Relaxed structures from a DFT study of Zr on Ge's site in GeSi3 (P-4m2)

They can include metastable forms and reference structures, such as a clean host or a free molecule. Learned potentials proposed many of the starting structures, and made any amorphous part.

A periodic cell (Ge11Si36Zr, charge -2), relaxed in DD-RSH-CAM:
48
Lattice="-3.8855 -7.7711 -5.4926 3.8855 -7.7711 5.4926 -7.7711 3.8855 5.4926" pbc="T T T"
Si -2.006 -9.77 -2.785
Si -5.868 -5.987 -2.806
Si -1.966 -11.716 -1.47
Si -5.814 -4 -1.46
Si -1.934 -3.928 -1.46
Si -5.849 -7.874 -1.42
Si -1.94 -7.838 -1.443
Ge -7.801 -3.923 -0.073
Ge -3.881 -7.797 -0.027
Ge -3.871 -3.918 -0.026
Ge -0.018 -3.776 0.004
Zr -0.03 -14.656 0.621
Si -7.735 -1.985 1.341
Si -0.006 -1.731 1.292
Si 0.038 -9.779 1.367
Si -3.877 -9.745 1.365
Si -7.809 -5.841 1.386
Si -3.877 -5.849 1.386
Si 0.008 -5.785 1.352
Si -3.855 -1.966 1.386
Si 0.002 -12.453 2.185
Si -5.801 -9.804 2.729
Si -1.923 -9.802 2.707
Si -1.925 -5.888 2.726
Si -5.834 -5.835 2.697
Si -9.652 -2.037 2.688
Si -1.886 -2.027 2.711
Si -5.812 -1.943 2.714
Si 1.944 -9.71 2.774
Si 1.916 -5.923 2.752
Si -5.773 -7.806 3.978
Si -5.83 -3.896 4.047
Si -1.925 -7.849 4.052
Si -1.958 -3.949 4.066
Si -5.849 0.005 4.073
Si -6.03 -11.633 4.231
Si 2.123 -7.786 4.189
Ge -7.736 -7.815 5.335
Ge 0.044 -7.805 5.44
Ge -3.877 -7.785 5.467
Ge -7.771 -3.883 5.481
Ge -3.896 -3.925 5.489
Ge 0.003 -3.933 5.477
Ge -3.907 -0.04 5.501
Si -3.901 -5.853 6.908
Si -0.066 -5.877 6.888
Si -3.899 -1.982 6.908
Si -1.979 -5.772 8.294

A periodic cell (Ge11Si36Zr, charge -4), relaxed in DD-RSH-CAM:
48
Lattice="-3.8855 -7.7711 -5.4926 3.8855 -7.7711 5.4926 -7.7711 3.8855 5.4926" pbc="T T T"
Si -2.023 -9.69 -2.831
Si -2.045 -5.893 -2.811
Si -5.741 -5.787 -2.738
Si -5.763 -7.761 -1.452
Si -1.894 -7.799 -1.452
Si -1.886 -11.589 -1.444
Si -1.932 -4.005 -1.405
Si -5.853 -3.891 -1.341
Ge -3.811 -11.693 0.02
Ge -7.697 -7.751 -0.029
Ge -3.82 -7.785 -0.006
Ge -7.852 -3.864 0.019
Ge -3.869 -3.9 0.049
Ge 0.008 -7.835 0.066
Ge 0.018 -3.9 0.06
Si -0.086 -13.849 1.222
Si -0.062 -1.745 1.181
Si -3.786 -9.724 1.408
Si -3.821 -5.853 1.44
Si -7.76 -5.824 1.414
Si -7.79 -1.935 1.439
Si 0.123 -9.81 1.464
Si 0.145 -5.867 1.469
Si -3.872 -2.034 1.551
Si -1.845 -9.754 2.777
Si -5.717 -9.719 2.757
Si -5.793 -5.831 2.772
Si -1.845 -5.849 2.796
Si -1.839 -1.991 2.757
Si -5.851 -1.947 2.818
Si 0.827 -7.739 3.25
Si -5.754 -7.776 4.097
Si -1.704 -7.808 4.134
Si -5.821 -3.892 4.137
Si -1.909 -3.904 4.135
Si -5.815 0.036 4.102
Si -6.034 -11.577 4.189
Zr 2.954 -7.81 4.72
Ge -7.716 -7.852 5.511
Ge -3.768 -7.767 5.496
Ge -3.859 -3.895 5.556
Ge 0.242 -7.832 5.716
Si -3.84 -5.846 6.944
Si -3.787 -1.9 6.903
Si 0.033 -5.814 6.996
Si -1.923 -5.741 8.313
Si -5.702 -5.914 8.371
Si -5.606 -1.92 8.363

A periodic cell (Ge11Si36Zr, charge -3, net moment 1 μB), relaxed in DD-RSH-CAM:
48
Lattice="-3.8855 -7.7711 -5.4926 3.8855 -7.7711 5.4926 -7.7711 3.8855 5.4926" pbc="T T T"
Si -5.848 -6.086 -2.866
Si -2.022 -9.751 -2.795
Si -1.961 -11.698 -1.477
Si -1.943 -7.818 -1.458
Si -5.788 -4.049 -1.514
Si -1.925 -3.901 -1.467
Si -5.888 -7.884 -1.4
Ge -7.79 -3.938 -0.107
Ge -3.891 -7.798 -0.044
Ge -0.01 -7.792 -0.001
Ge -3.867 -3.906 -0.042
Ge -0.025 -3.77 0.018
Zr 0.044 -14.584 0.714
Si -7.73 -1.999 1.331
Si -0.022 -1.691 1.279
Si 0.054 -9.825 1.383
Si -3.873 -9.744 1.351
Si -7.819 -5.841 1.38
Si -3.879 -5.841 1.363
Si 0.006 -5.795 1.353
Si -3.849 -1.973 1.396
Si -0.006 -12.426 2.177
Si -5.79 -9.808 2.726
Si -1.924 -9.81 2.704
Si -1.935 -5.895 2.718
Si -5.829 -5.824 2.675
Si -9.632 -2.013 2.687
Si -1.88 -2.027 2.721
Si -5.81 -1.939 2.715
Si 1.95 -9.666 2.807
Si 1.903 -5.931 2.783
Si -5.76 -7.793 3.948
Si -1.929 -7.855 4.048
Si -5.836 -3.896 4.047
Si -1.963 -3.957 4.062
Si -5.858 0.013 4.076
Si -6.054 -11.62 4.243
Si 2.154 -7.75 4.259
Ge -7.712 -7.845 5.3
Ge 0.038 -7.809 5.444
Ge -3.881 -7.791 5.465
Ge -3.9 -3.926 5.494
Ge 0.004 -3.945 5.477
Ge -3.926 -0.064 5.529
Si -3.921 -5.857 6.911
Si -0.079 -5.889 6.904
Si -3.915 -1.996 6.938
Si -1.996 -5.756 8.293

A periodic cell (Ge11Si36Zr, charge -1, net moment 1 μB), relaxed in DD-RSH-CAM:
48
Lattice="-3.8855 -7.7711 -5.4926 3.8855 -7.7711 5.4926 -7.7711 3.8855 5.4926" pbc="T T T"
Si -2.031 -9.74 -2.736
Si -5.951 -5.785 -2.653
Si -2.024 -5.76 -2.732
Si -1.961 -7.747 -1.457
Si -1.938 -11.682 -1.403
Si -5.844 -7.772 -1.404
Si -1.975 -3.86 -1.366
Si -5.913 -3.839 -1.364
Ge -0.026 -7.769 0.017
Ge -3.876 -7.728 -0.031
Ge -0.006 -3.956 0.023
Ge -7.881 -3.86 -0.005
Ge -3.936 -3.881 0.035
Zr -10.845 -3.874 0.55
Si -3.836 -9.671 1.344
Si -7.854 -5.826 1.394
Si -3.902 -5.832 1.427
Si -7.862 -1.914 1.401
Si -3.938 -1.931 1.414
Si -0.182 -13.415 1.516
Si 0.062 -9.673 1.462
Si 0.049 -5.876 1.466
Si -0.207 -2.095 1.489
Si -5.789 -9.645 2.625
Si -1.927 -9.693 2.748
Si -5.877 -5.833 2.741
Si -5.895 -1.941 2.745
Si -1.935 -5.854 2.769
Si 1.998 -9.636 2.873
Si 2.005 -5.936 2.865
Si -2.073 -2.007 2.858
Si -5.806 -11.653 3.772
Si -5.813 -7.782 4.062
Si -1.84 -7.784 4.109
Si -5.867 -3.89 4.078
Si -5.854 0.009 4.067
Si -2.01 -3.949 4.153
Si 2.401 -7.791 4.361
Ge 0.205 -7.817 5.441
Ge -3.848 -7.774 5.466
Ge -7.75 -7.696 5.502
Ge -3.952 -3.922 5.543
Ge -0.008 -3.895 5.501
Ge -3.915 -0.001 5.489
Si 0.013 -5.887 6.833
Si -3.933 -5.87 6.909
Si -3.919 -1.942 6.891
Si -1.926 -5.893 8.131
